Relaxed structures from a DFT study of these cases:
- Si vacancy in CaSi2 (R-3m)
- Ca vacancy in CaSi2 (R-3m)
- interstitial Si in CaSi2 (R-3m)
- off-center Si on Ca's site in CaSi2 (R-3m)
- interstitial Ca in CaSi2 (R-3m)
- off-center Ca on Si's site in CaSi2 (R-3m)

They can include metastable forms and reference structures, such as a clean host or a free molecule. Learned potentials proposed many of the starting structures, and made any amorphous part.

A periodic cell (Ca64Si127), relaxed in r2SCAN:
191
Lattice="7.7393 13.4049 0 7.7393 -13.4049 0 0 -8.9366 -20.207" pbc="T T T"
Si 7.739 -20.107 -19.802
Si 5.814 -16.763 -19.819
Si 9.665 -16.763 -19.819
Si 3.871 -13.404 -19.801
Si 7.739 -13.404 -19.798
Si 11.608 -13.404 -19.801
Si 5.805 -10.054 -19.798
Si 9.673 -10.054 -19.798
Si 1.934 -10.042 -19.819
Si 13.545 -10.042 -19.819
Si 3.859 -6.708 -19.819
Si 7.739 -6.704 -19.801
Si 11.619 -6.708 -19.819
Si 5.805 -3.351 -19.8
Si 9.674 -3.351 -19.8
Si 7.739 0 -19.8
Ca 7.739 -15.638 -17.783
Ca 5.805 -12.288 -17.779
Ca 9.674 -12.288 -17.779
Ca 3.871 -8.937 -17.783
Ca 7.739 -8.937 -17.779
Ca 11.608 -8.937 -17.783
Ca 1.934 -5.586 -17.788
Ca 5.8 -5.589 -17.784
Ca 9.679 -5.589 -17.784
Ca 13.545 -5.586 -17.788
Ca 3.864 -2.236 -17.784
Ca 7.739 -2.234 -17.777
Ca 11.615 -2.236 -17.784
Ca 5.804 1.123 -17.784
Ca 9.675 1.123 -17.784
Ca 7.739 4.469 -17.788
Si 7.739 -17.873 -15.636
Si 5.805 -14.522 -15.632
Si 9.674 -14.522 -15.632
Si 3.87 -11.171 -15.632
Si 7.739 -11.171 -15.632
Si 11.609 -11.171 -15.632
Si 1.935 -7.82 -15.636
Si 5.804 -7.82 -15.632
Si 9.674 -7.82 -15.632
Si 13.544 -7.82 -15.636
Si 3.87 -4.468 -15.635
Si 7.739 -4.468 -15.633
Si 11.609 -4.468 -15.635
Si 5.804 -1.117 -15.633
Si 9.674 -1.117 -15.633
Si 7.739 2.234 -15.635
Si 7.739 -15.64 -14.681
Si 5.805 -12.288 -14.68
Si 9.674 -12.288 -14.68
Si 3.869 -8.936 -14.681
Si 7.739 -8.937 -14.68
Si 11.61 -8.936 -14.681
Si 1.934 -5.586 -14.683
Si 5.805 -5.586 -14.68
Si 9.674 -5.586 -14.68
Si 13.544 -5.586 -14.683
Si 3.87 -2.234 -14.68
Si 7.739 -2.234 -14.676
Si 11.609 -2.234 -14.68
Si 5.804 1.117 -14.68
Si 9.674 1.117 -14.68
Si 7.739 4.469 -14.683
Ca 7.739 -17.873 -12.534
Ca 5.807 -14.521 -12.529
Ca 9.672 -14.521 -12.529
Ca 3.872 -11.169 -12.529
Ca 7.739 -11.171 -12.53
Ca 11.607 -11.169 -12.529
Ca 1.935 -7.82 -12.534
Ca 5.804 -7.822 -12.529
Ca 9.675 -7.822 -12.529
Ca 13.544 -7.82 -12.534
Ca 3.871 -4.468 -12.535
Ca 7.739 -4.475 -12.524
Ca 11.608 -4.468 -12.535
Ca 5.799 -1.114 -12.524
Ca 9.68 -1.114 -12.524
Ca 7.739 2.233 -12.535
Si 7.739 -13.4 -10.505
Si 5.808 -10.056 -10.505
Si 9.67 -10.056 -10.505
Si 3.869 -6.701 -10.513
Si 7.739 -6.721 -10.498
Si 11.609 -6.701 -10.513
Si 1.936 -3.352 -10.513
Si 5.803 -3.352 -10.505
Si 9.676 -3.352 -10.505
Si 13.543 -3.352 -10.513
Si 3.853 0.009 -10.498
Si 7.739 0.002 -10.505
Si 11.625 0.009 -10.498
Si 5.806 3.351 -10.513
Si 9.672 3.351 -10.513
Si 7.739 6.702 -10.509
Si 7.739 -15.64 -9.703
Si 5.824 -12.277 -9.652
Si 9.655 -12.277 -9.652
Si 7.739 -8.959 -9.652
Si 3.869 -8.936 -9.703
Si 11.61 -8.936 -9.703
Si 1.935 -5.585 -9.695
Si 5.806 -5.591 -9.691
Si 9.673 -5.591 -9.691
Si 13.544 -5.585 -9.695
Si 3.865 -2.23 -9.691
Si 7.739 -2.234 -9.689
Si 11.613 -2.23 -9.691
Si 5.799 1.119 -9.691
Si 9.68 1.119 -9.691
Si 7.739 4.468 -9.695
Ca 3.87 -4.468 -7.661
Ca 7.739 -4.476 -7.665
Ca 11.609 -4.468 -7.661
Ca 5.798 -1.113 -7.665
Ca 9.681 -1.113 -7.665
Ca 7.739 2.234 -7.661
Ca 5.8 5.583 -7.667
Ca 9.678 5.583 -7.667
Ca 7.739 8.941 -7.667
Ca 5.791 -7.83 -7.647
Ca 9.688 -7.83 -7.647
Ca 1.918 -1.124 -7.647
Ca 13.56 -1.124 -7.647
Ca 3.867 2.252 -7.647
Ca 11.612 2.252 -7.647
Ca 7.739 -11.171 -7.422
Si 7.739 -13.467 -5.501
Si 5.751 -10.023 -5.501
Si 9.728 -10.023 -5.501
Si 3.869 -6.684 -5.519
Si 7.739 -6.712 -5.516
Si 11.61 -6.684 -5.519
Si 1.95 -3.361 -5.519
Si 5.801 -3.353 -5.522
Si 9.677 -3.353 -5.522
Si 13.528 -3.361 -5.519
Si 3.861 0.005 -5.516
Si 7.739 0.003 -5.522
Si 11.618 0.005 -5.516
Si 5.821 3.343 -5.519
Si 9.658 3.343 -5.519
Si 7.739 6.702 -5.525
Si 5.783 -7.82 -4.58
Si 9.696 -7.82 -4.58
Si 3.868 -4.469 -4.567
Si 7.739 -4.471 -4.576
Si 11.611 -4.469 -4.567
Si 1.924 -1.135 -4.58
Si 5.802 -1.116 -4.576
Si 9.676 -1.116 -4.576
Si 13.555 -1.135 -4.58
Si 7.739 2.236 -4.567
Si 3.88 2.253 -4.58
Si 11.599 2.253 -4.58
Si 5.803 5.584 -4.577
Si 9.676 5.584 -4.577
Si 7.739 8.939 -4.577
Ca 7.739 -13.474 -2.469
Ca 5.744 -10.019 -2.469
Ca 9.734 -10.019 -2.469
Ca 3.87 -6.695 -2.436
Ca 7.739 -6.702 -2.444
Ca 11.608 -6.695 -2.436
Ca 1.941 -3.354 -2.436
Ca 5.805 -3.351 -2.431
Ca 9.673 -3.351 -2.431
Ca 13.537 -3.354 -2.436
Ca 3.87 0 -2.444
Ca 7.739 -0.001 -2.431
Ca 11.608 0 -2.444
Ca 5.81 3.347 -2.436
Ca 9.668 3.347 -2.436
Ca 7.739 6.702 -2.433
Si 7.739 -8.955 -0.454
Si 1.919 1.126 -0.454
Si 13.56 1.126 -0.454
Si 5.807 -5.585 -0.409
Si 9.672 -5.585 -0.409
Si 3.871 -2.233 -0.409
Si 7.739 -2.234 -0.404
Si 11.607 -2.233 -0.409
Si 5.804 1.115 -0.409
Si 9.675 1.115 -0.409
Si 3.872 4.47 -0.411
Si 7.739 4.468 -0.406
Si 11.606 4.47 -0.411
Si 5.804 7.82 -0.406
Si 9.675 7.82 -0.406
Si 7.739 11.168 -0.411

A periodic cell (Ca65Si127), relaxed in r2SCAN:
192
Lattice="7.7393 13.4049 0 7.7393 -13.4049 0 0 -8.9366 -20.207" pbc="T T T"
Si 7.764 -20.072 -19.998
Si 5.847 -16.752 -19.998
Si 3.814 -13.376 -19.775
Si 7.693 -13.407 -19.83
Si 11.544 -13.418 -19.847
Si 1.932 -10.116 -19.775
Si 5.796 -10.058 -19.808
Si 9.668 -10.06 -19.804
Si 13.517 -10.076 -19.806
Si 3.845 -6.741 -19.83
Si 7.731 -6.704 -19.804
Si 11.611 -6.701 -19.825
Si 5.761 -3.401 -19.847
Si 9.641 -3.364 -19.806
Si 7.693 -0.027 -19.785
Si 10.009 -16.563 -19.222
Ca 13.584 -5.562 -17.87
Ca 7.726 -15.622 -17.771
Ca 5.788 -12.289 -17.784
Ca 9.655 -12.306 -17.783
Ca 3.86 -8.95 -17.784
Ca 7.735 -8.939 -17.783
Ca 11.608 -8.928 -17.793
Ca 1.943 -5.605 -17.771
Ca 5.779 -5.593 -17.783
Ca 9.682 -5.59 -17.793
Ca 7.761 -2.257 -17.776
Ca 11.641 -2.255 -17.848
Ca 5.795 1.147 -17.776
Ca 9.644 1.1 -17.758
Ca 7.737 4.506 -17.848
Ca 4.142 -2.077 -17.598
Si 13.554 -7.806 -15.663
Si 11.626 -4.466 -15.663
Si 7.745 -17.87 -15.638
Si 5.815 -14.522 -15.636
Si 9.702 -14.504 -15.604
Si 3.868 -11.172 -15.628
Si 7.74 -11.172 -15.629
Si 11.606 -11.169 -15.629
Si 1.94 -7.811 -15.636
Si 5.803 -7.819 -15.629
Si 9.674 -7.82 -15.64
Si 3.899 -4.453 -15.604
Si 7.739 -4.472 -15.629
Si 9.696 -1.122 -15.634
Si 7.745 2.255 -15.634
Si 5.883 -1.072 -15.537
Si 7.757 -15.635 -14.679
Si 5.804 -12.288 -14.68
Si 9.674 -12.274 -14.659
Si 3.869 -8.937 -14.68
Si 7.739 -8.937 -14.683
Si 11.619 -8.927 -14.698
Si 1.947 -5.572 -14.679
Si 5.817 -5.592 -14.659
Si 9.687 -5.582 -14.698
Si 13.55 -5.582 -14.7
Si 11.626 -2.239 -14.695
Si 9.673 1.117 -14.676
Si 7.744 4.486 -14.695
Si 3.904 -2.214 -14.625
Si 7.787 -2.246 -14.649
Si 5.818 1.164 -14.649
Ca 13.545 -7.813 -12.552
Ca 11.615 -4.471 -12.552
Ca 7.74 -17.873 -12.543
Ca 5.811 -14.528 -12.539
Ca 9.678 -14.516 -12.516
Ca 3.869 -11.171 -12.529
Ca 7.736 -11.169 -12.527
Ca 11.607 -11.157 -12.525
Ca 1.933 -7.811 -12.539
Ca 5.805 -7.824 -12.527
Ca 9.676 -7.818 -12.541
Ca 3.877 -4.468 -12.516
Ca 7.751 -4.477 -12.525
Ca 5.827 -1.104 -12.492
Ca 9.695 -1.121 -12.529
Ca 7.747 2.254 -12.529
Si 7.735 -13.408 -10.508
Si 5.799 -10.057 -10.506
Si 9.669 -10.051 -10.508
Si 3.865 -6.704 -10.508
Si 7.739 -6.709 -10.508
Si 11.609 -6.703 -10.52
Si 1.93 -3.354 -10.51
Si 5.811 -3.352 -10.506
Si 9.681 -3.358 -10.513
Si 13.542 -3.358 -10.514
Si 3.872 0.006 -10.506
Si 7.756 0.01 -10.511
Si 11.615 -0.006 -10.51
Si 5.802 3.361 -10.513
Si 9.672 3.359 -10.51
Si 7.732 6.705 -10.514
Si 7.733 -15.645 -9.699
Si 5.802 -12.292 -9.695
Si 9.67 -12.289 -9.703
Si 3.865 -8.936 -9.695
Si 7.733 -8.94 -9.692
Si 11.604 -8.931 -9.701
Si 1.927 -5.588 -9.699
Si 5.802 -5.588 -9.703
Si 9.676 -5.592 -9.701
Si 13.537 -5.589 -9.694
Si 3.868 -2.235 -9.708
Si 7.75 -2.228 -9.711
Si 11.612 -2.242 -9.697
Si 5.815 1.123 -9.711
Si 9.687 1.124 -9.701
Si 7.733 4.475 -9.697
Ca 7.731 -11.182 -7.685
Ca 5.79 -7.821 -7.685
Ca 9.657 -7.829 -7.671
Ca 3.858 -4.472 -7.688
Ca 7.738 -4.457 -7.716
Ca 11.596 -4.487 -7.665
Ca 1.925 -1.125 -7.688
Ca 5.808 -1.115 -7.71
Ca 9.682 -1.109 -7.688
Ca 13.536 -1.128 -7.673
Ca 3.879 2.227 -7.716
Ca 7.75 2.237 -7.688
Ca 11.611 2.235 -7.673
Ca 5.782 5.584 -7.665
Ca 9.661 5.584 -7.673
Ca 7.727 8.93 -7.673
Si 5.77 -3.335 -5.572
Si 9.694 -3.33 -5.551
Si 3.866 -0.038 -5.572
Si 5.833 3.358 -5.551
Si 7.725 -13.421 -5.528
Si 5.802 -10.055 -5.526
Si 9.678 -10.078 -5.549
Si 3.849 -6.707 -5.528
Si 7.72 -6.686 -5.549
Si 11.532 -6.747 -5.461
Si 1.92 -3.36 -5.534
Si 13.522 -3.374 -5.52
Si 7.743 0.002 -5.545
Si 11.608 0 -5.527
Si 9.674 3.351 -5.527
Si 7.708 6.695 -5.52
Si 7.73 -4.389 -4.662
Si 3.933 2.187 -4.662
Si 7.732 -11.176 -4.583
Si 5.796 -7.823 -4.583
Si 3.859 -4.472 -4.58
Si 11.583 -4.49 -4.556
Si 1.926 -1.124 -4.58
Si 5.807 -1.116 -4.608
Si 9.672 -1.112 -4.578
Si 13.532 -1.136 -4.574
Si 7.742 2.23 -4.578
Si 11.606 2.233 -4.571
Si 5.773 5.573 -4.556
Si 9.652 5.585 -4.574
Si 7.726 8.929 -4.573
Si 9.562 -7.884 -4.486
Ca 9.884 -10.445 -2.599
Ca 7.505 -6.325 -2.599
Ca 7.712 -13.419 -2.417
Ca 5.731 -10.096 -2.406
Ca 3.844 -6.719 -2.417
Ca 11.567 -6.727 -2.393
Ca 1.918 -3.361 -2.428
Ca 9.669 -3.358 -2.411
Ca 13.525 -3.369 -2.421
Ca 5.76 -3.297 -2.433
Ca 3.895 -0.066 -2.433
Ca 7.738 -0.001 -2.436
Ca 11.608 -0.008 -2.419
Ca 5.796 3.35 -2.411
Ca 9.667 3.354 -2.419
Ca 7.715 6.695 -2.421
Ca 8.368 -8.574 -0.877
Si 9.599 -5.702 -0.35
Si 5.712 -5.541 -0.393
Si 3.853 -2.244 -0.391
Si 7.73 -2.233 -0.414
Si 11.598 -2.243 -0.416
Si 1.927 1.015 -0.393
Si 5.801 1.109 -0.414
Si 9.666 1.113 -0.408
Si 13.55 1.085 -0.398
Si 3.731 4.462 -0.35
Si 7.726 4.463 -0.416
Si 11.584 4.49 -0.398
Si 5.762 7.795 -0.401
Si 9.64 7.817 -0.393
Si 7.72 11.143 -0.393

A periodic cell (Ca65Si127), relaxed in r2SCAN:
192
Lattice="7.7393 13.4049 0 7.7393 -13.4049 0 0 -8.9366 -20.207" pbc="T T T"
Si 7.739 -20.107 -19.778
Si 5.827 -16.77 -19.847
Si 9.651 -16.77 -19.847
Si 3.874 -13.403 -19.804
Si 7.739 -13.405 -19.798
Si 11.605 -13.403 -19.804
Si 5.804 -10.054 -19.798
Si 9.674 -10.054 -19.798
Si 1.934 -10.027 -19.847
Si 13.544 -10.027 -19.847
Si 3.846 -6.715 -19.847
Si 7.739 -6.707 -19.804
Si 11.633 -6.715 -19.847
Si 5.843 -3.329 -19.744
Si 9.635 -3.329 -19.744
Si 7.739 -0.045 -19.744
Ca 7.739 -15.638 -17.787
Ca 5.806 -12.287 -17.784
Ca 9.673 -12.287 -17.784
Ca 3.87 -8.937 -17.787
Ca 7.739 -8.938 -17.784
Ca 11.608 -8.937 -17.787
Ca 1.937 -5.584 -17.788
Ca 5.798 -5.594 -17.786
Ca 9.681 -5.594 -17.786
Ca 13.542 -5.584 -17.788
Ca 3.859 -2.235 -17.786
Ca 11.62 -2.235 -17.786
Ca 5.8 1.127 -17.786
Ca 9.679 1.127 -17.786
Ca 7.739 4.466 -17.788
Ca 7.739 -2.234 -17.725
Si 7.739 -17.871 -15.639
Si 5.805 -14.523 -15.637
Si 9.674 -14.523 -15.637
Si 3.869 -11.17 -15.637
Si 7.739 -11.171 -15.636
Si 11.61 -11.17 -15.637
Si 1.937 -7.82 -15.639
Si 5.803 -7.819 -15.637
Si 9.676 -7.819 -15.637
Si 13.542 -7.82 -15.639
Si 3.869 -4.469 -15.638
Si 7.739 -4.474 -15.628
Si 11.61 -4.469 -15.638
Si 5.799 -1.114 -15.628
Si 9.679 -1.114 -15.628
Si 7.739 2.235 -15.638
Si 7.739 -15.639 -14.683
Si 5.804 -12.288 -14.686
Si 9.675 -12.288 -14.686
Si 3.87 -8.937 -14.683
Si 7.739 -8.936 -14.686
Si 11.609 -8.937 -14.683
Si 1.933 -5.586 -14.685
Si 5.802 -5.587 -14.681
Si 9.676 -5.587 -14.681
Si 13.545 -5.586 -14.685
Si 3.867 -2.235 -14.681
Si 7.739 -2.234 -14.671
Si 11.612 -2.235 -14.681
Si 5.804 1.12 -14.681
Si 9.675 1.12 -14.681
Si 7.739 4.47 -14.685
Ca 7.739 -17.873 -12.537
Ca 5.807 -14.522 -12.533
Ca 9.671 -14.522 -12.533
Ca 3.871 -11.168 -12.533
Ca 7.739 -11.171 -12.534
Ca 11.607 -11.168 -12.533
Ca 1.935 -7.82 -12.537
Ca 5.803 -7.822 -12.533
Ca 9.676 -7.822 -12.533
Ca 13.544 -7.82 -12.537
Ca 3.87 -4.468 -12.54
Ca 7.739 -4.475 -12.53
Ca 11.608 -4.468 -12.54
Ca 5.799 -1.114 -12.53
Ca 9.68 -1.114 -12.53
Ca 7.739 2.233 -12.54
Si 7.739 -13.402 -10.511
Si 5.807 -10.055 -10.511
Si 9.671 -10.055 -10.511
Si 3.868 -6.697 -10.52
Si 7.739 -6.712 -10.508
Si 11.61 -6.697 -10.52
Si 1.939 -3.355 -10.52
Si 5.806 -3.35 -10.516
Si 9.673 -3.35 -10.516
Si 13.54 -3.355 -10.52
Si 3.862 0.005 -10.508
Si 7.739 -0.002 -10.516
Si 11.617 0.005 -10.508
Si 5.81 3.35 -10.52
Si 9.669 3.35 -10.52
Si 7.739 6.702 -10.511
Si 7.739 -15.645 -9.718
Si 5.812 -12.283 -9.673
Si 9.666 -12.283 -9.673
Si 3.865 -8.934 -9.718
Si 7.739 -8.946 -9.673
Si 11.614 -8.934 -9.718
Si 1.934 -5.586 -9.697
Si 5.805 -5.584 -9.702
Si 9.673 -5.584 -9.702
Si 13.544 -5.586 -9.697
Si 3.871 -2.234 -9.702
Si 7.739 -2.234 -9.695
Si 11.607 -2.234 -9.702
Si 5.805 1.116 -9.702
Si 9.673 1.116 -9.702
Si 7.739 4.469 -9.697
Ca 5.778 -7.806 -7.672
Ca 9.7 -7.806 -7.672
Ca 3.871 -4.468 -7.667
Ca 7.739 -4.472 -7.671
Ca 11.608 -4.468 -7.667
Ca 1.934 -1.146 -7.672
Ca 5.801 -1.115 -7.671
Ca 9.677 -1.115 -7.671
Ca 13.545 -1.146 -7.672
Ca 3.895 2.25 -7.672
Ca 7.739 2.233 -7.667
Ca 11.584 2.25 -7.672
Ca 5.799 5.582 -7.666
Ca 9.68 5.582 -7.666
Ca 7.739 8.943 -7.666
Ca 7.739 -11.171 -7.564
Si 7.739 -13.611 -5.595
Si 5.626 -9.951 -5.595
Si 9.853 -9.951 -5.595
Si 3.864 -6.669 -5.519
Si 7.739 -6.708 -5.519
Si 11.614 -6.669 -5.519
Si 1.961 -3.373 -5.519
Si 5.802 -3.353 -5.523
Si 9.677 -3.353 -5.523
Si 13.517 -3.373 -5.519
Si 3.865 0.003 -5.519
Si 7.739 0.003 -5.523
Si 11.614 0.003 -5.519
Si 5.836 3.339 -5.519
Si 9.642 3.339 -5.519
Si 7.739 6.702 -5.52
Si 5.769 -7.794 -4.583
Si 9.71 -7.794 -4.583
Si 3.869 -4.468 -4.567
Si 7.739 -4.469 -4.577
Si 11.609 -4.468 -4.567
Si 1.939 -1.161 -4.583
Si 13.54 -1.161 -4.583
Si 5.804 -1.117 -4.577
Si 9.675 -1.117 -4.577
Si 7.739 2.234 -4.567
Si 3.91 2.252 -4.583
Si 11.569 2.252 -4.583
Si 5.801 5.583 -4.573
Si 9.678 5.583 -4.573
Si 7.739 8.941 -4.573
Ca 7.739 -11.171 -4.219
Ca 7.739 -6.714 -2.451
Ca 3.86 0.006 -2.451
Ca 11.619 0.006 -2.451
Ca 7.739 -13.756 -2.358
Ca 5.5 -9.878 -2.358
Ca 9.978 -9.878 -2.358
Ca 3.853 -6.667 -2.424
Ca 11.626 -6.667 -2.424
Ca 1.957 -3.384 -2.424
Ca 13.522 -3.384 -2.424
Ca 5.808 -3.349 -2.43
Ca 9.671 -3.349 -2.43
Ca 7.739 -0.004 -2.43
Ca 5.843 3.348 -2.424
Ca 9.635 3.348 -2.424
Ca 7.739 6.702 -2.425
Si 7.739 -8.997 -0.504
Si 1.883 1.147 -0.504
Si 13.596 1.147 -0.504
Si 5.81 -5.584 -0.413
Si 9.669 -5.584 -0.413
Si 3.874 -2.23 -0.413
Si 7.739 -2.234 -0.398
Si 11.605 -2.23 -0.413
Si 5.803 1.111 -0.413
Si 9.676 1.111 -0.413
Si 7.739 4.472 -0.388
Si 5.808 7.818 -0.388
Si 9.671 7.818 -0.388
Si 3.933 4.505 -0.325
Si 11.546 4.505 -0.325
Si 7.739 11.098 -0.325

A periodic cell (Ca63Si129), relaxed in r2SCAN:
192
Lattice="7.7393 13.4049 0 7.7393 -13.4049 0 0 -8.9366 -20.207" pbc="T T T"
Si 7.739 -20.067 -19.795
Si 5.81 -16.753 -19.804
Si 9.669 -16.753 -19.804
Si 3.904 -13.425 -19.795
Si 7.739 -13.411 -19.804
Si 11.574 -13.425 -19.795
Si 1.939 -10.051 -19.81
Si 5.807 -10.056 -19.804
Si 9.672 -10.056 -19.804
Si 13.539 -10.051 -19.81
Si 3.869 -6.699 -19.804
Si 7.739 -6.702 -19.798
Si 11.61 -6.699 -19.804
Si 5.801 -3.352 -19.804
Si 9.677 -3.352 -19.804
Si 7.739 -0.005 -19.81
Ca 7.739 -15.639 -17.779
Ca 5.81 -12.291 -17.779
Ca 9.669 -12.291 -17.779
Ca 3.871 -8.936 -17.78
Ca 7.739 -8.936 -17.776
Ca 11.608 -8.936 -17.78
Ca 1.935 -5.579 -17.779
Ca 5.805 -5.586 -17.776
Ca 9.674 -5.586 -17.776
Ca 13.544 -5.579 -17.779
Ca 3.864 -2.237 -17.779
Ca 7.739 -2.236 -17.78
Ca 11.615 -2.237 -17.779
Ca 5.798 1.114 -17.792
Ca 9.68 1.114 -17.792
Ca 7.739 4.475 -17.792
Si 7.739 -17.872 -15.626
Si 5.806 -14.523 -15.626
Si 9.673 -14.523 -15.626
Si 3.871 -11.17 -15.634
Si 7.739 -11.17 -15.628
Si 11.608 -11.17 -15.634
Si 1.936 -7.819 -15.634
Si 5.805 -7.819 -15.629
Si 9.674 -7.819 -15.629
Si 13.543 -7.819 -15.634
Si 3.87 -4.469 -15.628
Si 7.739 -4.468 -15.629
Si 11.609 -4.469 -15.628
Si 5.804 -1.118 -15.634
Si 9.674 -1.118 -15.634
Si 7.739 2.234 -15.642
Si 7.739 -15.639 -14.673
Si 5.804 -12.287 -14.677
Si 9.675 -12.287 -14.677
Si 3.869 -8.937 -14.678
Si 7.739 -8.937 -14.675
Si 11.61 -8.937 -14.678
Si 1.935 -5.586 -14.677
Si 5.804 -5.585 -14.675
Si 9.674 -5.585 -14.675
Si 13.544 -5.586 -14.677
Si 3.87 -2.234 -14.677
Si 7.739 -2.233 -14.678
Si 11.608 -2.234 -14.677
Si 5.805 1.117 -14.685
Si 9.674 1.117 -14.685
Si 7.739 4.468 -14.685
Ca 7.739 -17.874 -12.526
Ca 5.804 -14.522 -12.526
Ca 9.675 -14.522 -12.526
Ca 3.868 -11.171 -12.533
Ca 7.739 -11.171 -12.529
Ca 11.611 -11.171 -12.533
Ca 1.933 -7.821 -12.533
Ca 5.804 -7.82 -12.53
Ca 9.675 -7.82 -12.53
Ca 13.545 -7.821 -12.533
Ca 3.87 -4.468 -12.529
Ca 7.739 -4.467 -12.53
Ca 11.609 -4.468 -12.529
Ca 5.805 -1.115 -12.533
Ca 9.673 -1.115 -12.533
Ca 7.739 2.234 -12.543
Si 7.739 -13.404 -10.504
Si 5.802 -10.055 -10.507
Si 9.676 -10.055 -10.507
Si 3.867 -6.704 -10.507
Si 7.739 -6.702 -10.511
Si 11.611 -6.704 -10.507
Si 1.936 -3.352 -10.504
Si 13.543 -3.352 -10.504
Si 5.804 -3.349 -10.507
Si 9.674 -3.349 -10.507
Si 3.871 0.001 -10.507
Si 7.739 0.009 -10.515
Si 11.608 0.001 -10.507
Si 5.812 3.347 -10.515
Si 9.667 3.347 -10.515
Si 7.739 6.701 -10.507
Si 7.739 -15.639 -9.694
Si 5.802 -12.288 -9.695
Si 9.676 -12.288 -9.695
Si 3.858 -8.943 -9.711
Si 7.739 -8.937 -9.704
Si 11.62 -8.943 -9.711
Si 1.934 -5.587 -9.695
Si 5.804 -5.585 -9.704
Si 9.675 -5.585 -9.704
Si 13.545 -5.587 -9.695
Si 3.871 -2.232 -9.695
Si 7.739 -2.221 -9.711
Si 11.608 -2.232 -9.695
Si 5.806 1.118 -9.696
Si 9.673 1.118 -9.696
Si 7.739 4.467 -9.696
Ca 7.739 -11.173 -7.681
Ca 5.773 -7.838 -7.725
Ca 9.706 -7.838 -7.725
Ca 3.868 -4.467 -7.681
Ca 11.611 -4.467 -7.681
Ca 7.739 -4.432 -7.725
Ca 1.936 -1.116 -7.675
Ca 5.806 -1.112 -7.674
Ca 9.673 -1.112 -7.674
Ca 13.542 -1.116 -7.675
Ca 3.875 2.233 -7.674
Ca 7.739 2.234 -7.672
Ca 11.604 2.233 -7.674
Ca 5.808 5.582 -7.674
Ca 9.67 5.582 -7.674
Ca 7.739 8.935 -7.675
Si 7.739 -6.702 -5.677
Si 7.739 -13.41 -5.529
Si 5.814 -10.058 -5.528
Si 9.665 -10.058 -5.528
Si 3.871 -6.692 -5.528
Si 11.608 -6.692 -5.528
Si 5.796 -3.357 -5.528
Si 9.682 -3.357 -5.528
Si 1.931 -3.349 -5.529
Si 13.548 -3.349 -5.529
Si 3.867 -0.001 -5.523
Si 7.739 -0.004 -5.521
Si 11.611 -0.001 -5.523
Si 5.801 3.353 -5.521
Si 9.677 3.353 -5.521
Si 7.739 6.705 -5.523
Si 7.739 -11.178 -4.575
Si 5.842 -7.798 -4.625
Si 9.636 -7.798 -4.625
Si 3.863 -4.465 -4.575
Si 7.739 -4.512 -4.625
Si 11.615 -4.465 -4.575
Si 1.935 -1.117 -4.569
Si 5.807 -1.122 -4.561
Si 9.672 -1.122 -4.561
Si 13.544 -1.117 -4.569
Si 3.867 2.238 -4.561
Si 7.739 2.234 -4.569
Si 11.612 2.238 -4.561
Si 5.799 5.586 -4.561
Si 9.679 5.586 -4.561
Si 7.739 8.937 -4.569
Si 7.739 -6.702 -3.115
Ca 7.739 -13.402 -2.421
Ca 5.836 -10.02 -2.422
Ca 9.642 -10.02 -2.422
Ca 3.915 -6.692 -2.422
Ca 11.564 -6.692 -2.422
Ca 1.937 -3.352 -2.421
Ca 5.818 -3.396 -2.422
Ca 9.661 -3.396 -2.422
Ca 13.542 -3.352 -2.421
Ca 3.864 -0.003 -2.413
Ca 7.739 -0.005 -2.42
Ca 11.614 -0.003 -2.413
Ca 5.8 3.354 -2.42
Ca 9.678 3.354 -2.42
Ca 7.739 6.708 -2.413
Si 7.739 -8.882 -0.468
Si 5.852 -5.613 -0.468
Si 9.627 -5.613 -0.468
Si 3.876 -2.25 -0.4
Si 7.739 -2.241 -0.412
Si 11.602 -2.25 -0.4
Si 1.925 1.131 -0.4
Si 5.805 1.117 -0.404
Si 9.674 1.117 -0.404
Si 13.554 1.131 -0.4
Si 3.864 4.471 -0.412
Si 7.739 4.468 -0.404
Si 11.614 4.471 -0.412
Si 5.787 7.822 -0.4
Si 9.691 7.822 -0.4
Si 7.739 11.171 -0.405
